Relaxed structures: Pm-3m TaIr3(111) on P63mc AlN(11-20)

2 cells of TaIr3(111) on 2 of AlN(11-20), with [10-1] along [1-100]; the film is strained by +4.5% and −2.2% in the plane and −0.3% along its normal. The learned potential PET-MAD placed the film on the substrate, for up to three pairs of terminations. DFT then relaxed up to 6 Å on each side of the interface, with the rest of the substrate held and the rest of the film rigid, and the same atoms of each slab alone.

The interface (48 Al, 36 Ir, 48 N and 12 Ta atoms), relaxed in r2SCAN+rVV10:
144
Lattice="0 5.3721 0 -9.9436 0 0 0 0 44.8" pbc="T T F"
N -6.837 0.896 7.271
N -1.865 0.896 7.271
N -9.321 4.478 7.272
N -4.349 4.478 7.272
Al -5.074 0.734 7.442
Al -0.103 0.734 7.442
Al -7.559 4.64 7.439
Al -2.587 4.64 7.439
N -9.352 1.79 8.791
Al -7.456 1.804 8.754
N -4.381 1.79 8.791
Al -2.484 1.804 8.754
N -6.867 3.582 8.79
Al -4.971 3.568 8.753
N -1.895 3.582 8.79
Al 0.001 3.568 8.753
N -6.881 0.905 10.347
N -1.909 0.905 10.347
N -9.366 4.468 10.346
N -4.394 4.468 10.346
Al -4.981 0.891 10.366
Al -0.009 0.891 10.366
Al -7.466 4.482 10.365
Al -2.494 4.482 10.365
N -9.361 1.79 11.899
Al -7.466 1.794 11.901
N -4.389 1.79 11.899
Al -2.494 1.794 11.901
N -6.876 3.582 11.898
Al -4.98 3.579 11.901
N -1.904 3.582 11.898
Al -0.009 3.579 11.901
N -6.878 0.895 13.448
Al -4.98 0.895 13.448
N -1.906 0.895 13.448
Al -0.008 0.895 13.448
N -9.364 4.477 13.448
Al -7.466 4.477 13.448
N -4.392 4.477 13.448
Al -2.494 4.477 13.448
N -9.364 1.791 14.998
Al -7.466 1.791 14.998
N -4.392 1.791 14.998
Al -2.494 1.791 14.998
N -6.878 3.581 14.998
Al -4.98 3.581 14.998
N -1.906 3.581 14.998
Al -0.008 3.581 14.998
N -6.878 0.895 16.549
Al -4.98 0.895 16.549
N -1.906 0.895 16.549
Al -0.008 0.895 16.549
N -9.364 4.477 16.549
Al -7.466 4.477 16.549
N -4.392 4.477 16.549
Al -2.494 4.477 16.549
N -9.364 1.791 18.1
Al -7.466 1.791 18.1
N -4.392 1.791 18.1
Al -2.494 1.791 18.1
N -6.878 3.581 18.1
Al -4.98 3.581 18.1
N -1.906 3.581 18.1
Al -0.008 3.581 18.1
N -1.907 0.883 19.648
Al -0.01 0.896 19.648
N -9.362 4.48 19.647
N -6.875 0.905 19.656
Al -4.977 0.898 19.654
Al -7.465 4.486 19.65
N -4.393 4.476 19.656
Al -2.496 4.464 19.656
N -9.361 1.8 21.194
Al -7.469 1.821 21.189
N -4.396 1.793 21.209
Al -2.501 1.761 21.2
N -1.905 3.547 21.203
N -6.879 3.612 21.219
Al -4.979 3.587 21.211
Al -0.011 3.583 21.192
N -1.896 0.812 22.724
N -9.36 4.52 22.722
N -4.362 4.503 22.749
N -6.863 0.933 22.758
Al -4.979 0.903 22.773
Al -0.024 0.908 22.752
Al -2.485 4.409 22.771
Al -7.48 4.545 22.762
N -9.328 1.901 24.166
N -4.353 1.865 24.215
Al -7.516 1.959 24.164
N -6.808 3.648 24.225
Al -2.52 1.63 24.263
N -1.872 3.423 24.275
Al -9.918 3.632 24.256
Al -4.954 3.614 24.275
Ir -9.27 1.81 26.346
Ta -1.867 3.404 26.31
Ir -4.36 1.919 26.389
Ir -6.79 3.253 26.383
Ir -1.872 0.641 26.492
Ir -9.362 4.594 26.493
Ir -4.296 4.655 26.497
Ta -6.779 0.519 26.585
Ta -8.422 3.245 28.526
Ta -3.408 0.604 28.627
Ir -5.935 1.92 28.629
Ir -3.427 3.248 28.636
Ir -8.39 0.588 28.679
Ir -0.913 1.948 28.65
Ir -5.928 4.591 28.667
Ir -0.945 4.61 28.686
Ir -5.05 0.583 30.885
Ta -0.081 0.586 30.901
Ir -7.53 1.921 30.89
Ir -2.556 1.922 30.87
Ta -5.036 3.266 30.915
Ir -0.081 3.266 30.885
Ir -7.531 4.603 30.884
Ir -2.563 4.611 30.879
Ta -6.664 0.581 33.108
Ir -1.692 0.581 33.108
Ir -9.149 1.924 33.108
Ir -4.178 1.926 33.109
Ir -6.664 3.267 33.108
Ta -1.692 3.267 33.108
Ir -9.15 4.612 33.109
Ir -4.177 4.61 33.108
Ir -8.3 0.581 35.349
Ir -5.802 1.92 35.349
Ir -3.328 3.267 35.349
Ir -0.83 4.606 35.349
Ta -3.293 0.581 35.41
Ir -0.831 1.924 35.35
Ta -8.265 3.267 35.41
Ir -5.803 4.61 35.35
Ir -4.873 0.576 37.541
Ta 0 0.576 37.491
Ir -7.429 1.931 37.529
Ir -2.453 1.911 37.528
Ir -9.845 3.262 37.541
Ta -4.972 3.262 37.491
Ir -7.425 4.597 37.528
Ir -2.457 4.617 37.529

The strained slab of Pm-3m TaIr3(111) alone (36 Ir and 12 Ta atoms), relaxed in r2SCAN+rVV10:
48
Lattice="0 5.3721 0 -9.9436 0 0 0 0 25.6" pbc="T T F"
Ta -6.771 0.582 7.299
Ir -1.922 0.582 7.275
Ir -9.274 1.941 7.286
Ir -4.304 1.908 7.286
Ir -6.894 3.268 7.275
Ta -1.799 3.268 7.299
Ir -9.275 4.594 7.286
Ir -4.302 4.627 7.285
Ta -3.482 0.582 9.393
Ir -5.954 1.925 9.45
Ir -0.982 1.924 9.45
Ta -8.454 3.268 9.393
Ir -0.982 4.611 9.45
Ir -8.396 0.582 9.451
Ir -3.425 3.268 9.451
Ir -5.954 4.61 9.45
Ir -5.092 0.582 11.685
Ta -0.09 0.582 11.71
Ir -7.558 1.927 11.684
Ir -2.587 1.922 11.685
Ta -5.062 3.268 11.71
Ir -0.12 3.268 11.685
Ir -7.559 4.608 11.685
Ir -2.587 4.613 11.684
Ta -6.697 0.581 13.912
Ir -1.726 0.582 13.912
Ir -9.183 1.924 13.911
Ir -4.212 1.926 13.913
Ir -6.697 3.268 13.912
Ta -1.726 3.267 13.912
Ir -9.183 4.612 13.913
Ir -4.211 4.61 13.911
Ir -8.334 0.581 16.152
Ta -3.327 0.582 16.214
Ir -5.836 1.92 16.152
Ir -0.865 1.925 16.154
Ta -8.299 3.268 16.214
Ir -3.362 3.267 16.152
Ir -5.836 4.611 16.154
Ir -0.864 4.606 16.152
Ir -4.907 0.577 18.345
Ta -0.034 0.576 18.295
Ir -7.462 1.932 18.332
Ir -2.487 1.912 18.332
Ir -9.879 3.263 18.345
Ta -5.006 3.262 18.295
Ir -7.458 4.598 18.332
Ir -2.491 4.618 18.332
